Relaxed point defects in NaTh2P3 (Immm)

Each is one defect in a periodic cell, named by the atoms that it adds and removes. Nearby atoms may have rearranged, and its site needn't be the most stable one. Unless it was free, the lattice is the bulk crystal's, which may come from another functional.

Th in place of one Na atom (Na7P24Th17, charge +3), relaxed in r2SCAN:
48
Lattice="8.4394 0 -5.7769 -8.4394 0 -5.7769 0 12.8433 0" pbc="T T T"
P 0 -0.001 -8.741
P -0.002 3.976 -8.672
Na -2.092 6.423 -8.665
Na 2.09 6.423 -8.665
P 0.004 8.865 -8.673
Th -2.14 2.08 -8.61
Th 2.145 2.083 -8.612
Th -2.144 10.757 -8.611
Th 2.141 10.762 -8.611
Na -4.221 0.001 -5.782
Na 0.001 -0.001 -5.783
Na 4.219 0 -5.782
P -6.426 2.283 -5.781
P 6.433 2.275 -5.781
P -2.113 2.45 -5.781
P 2.12 2.455 -5.78
Th -4.238 4.373 -5.786
Th -0.004 4.393 -5.786
Th 4.238 4.376 -5.786
P -6.329 6.415 -5.786
P -2.157 6.423 -5.785
P 2.158 6.418 -5.785
P 6.331 6.426 -5.786
Th 0.005 8.448 -5.786
Th -4.236 8.466 -5.786
Th 4.24 8.468 -5.786
P -2.118 10.387 -5.781
P 2.114 10.391 -5.781
P -6.432 10.566 -5.781
P 6.427 10.558 -5.781
Th -2.139 2.079 -2.951
Th 2.145 2.082 -2.951
Th -2.144 10.759 -2.95
Th 2.141 10.762 -2.952
P -4.219 -0.001 -2.895
P 4.221 -0.001 -2.895
P -4.218 4 -2.895
P -0.002 3.976 -2.9
P 4.22 4 -2.899
Na -2.096 6.421 -2.907
Na 2.096 6.419 -2.907
P -4.219 8.842 -2.9
P 4.22 8.841 -2.896
P 0.004 8.866 -2.901
P 0.001 -0.001 -2.829
Th -0.005 4.365 -0.009
Th 0.006 8.476 -0.01
Th 0.001 12.842 -0.01

Th in place of one Na atom (Na7P24Th17, charge +2, atomic moments summing to 0.4 μB), relaxed in r2SCAN:
48
Lattice="8.4394 0 -5.7769 -8.4394 0 -5.7769 0 12.8433 0" pbc="T T T"
P -0.01 3.986 -8.671
Na -2.094 6.423 -8.666
Na 2.094 6.419 -8.665
P 0.012 8.855 -8.671
P 0 12.842 -8.712
Th -2.138 2.077 -8.628
Th 2.139 2.079 -8.618
Th -2.138 10.76 -8.616
Th 2.139 10.764 -8.63
Na -4.216 0.003 -5.782
Na 0.001 -0.001 -5.783
P -6.427 2.266 -5.782
P 6.447 2.263 -5.781
P -2.096 2.419 -5.78
P 2.121 2.438 -5.782
Th -4.222 4.359 -5.786
Th -0.004 4.381 -5.786
Th 4.249 4.362 -5.786
P -6.326 6.416 -5.785
P -2.159 6.426 -5.786
P 2.161 6.416 -5.785
P 6.327 6.425 -5.787
Th -4.247 8.479 -5.786
Th 0.005 8.46 -5.786
Th 4.223 8.482 -5.786
P -2.12 10.404 -5.78
P 2.097 10.422 -5.781
P -6.446 10.578 -5.781
P 6.428 10.575 -5.781
Na 4.215 12.84 -5.781
P -4.219 -0.001 -2.894
P 0.001 0 -2.859
P 4.22 -0.001 -2.894
Th -2.137 2.077 -2.931
Th 2.139 2.08 -2.946
P -4.238 4 -2.9
P -0.01 3.987 -2.901
P 4.202 4.001 -2.894
Na -2.098 6.422 -2.907
Na 2.098 6.419 -2.906
P -4.2 8.841 -2.895
P 4.238 8.841 -2.901
P 0.011 8.855 -2.902
Th -2.138 10.762 -2.945
Th 2.138 10.764 -2.933
Th 0.001 -0.001 -0.01
Th 0.003 4.361 -0.009
Th -0.002 8.48 -0.01
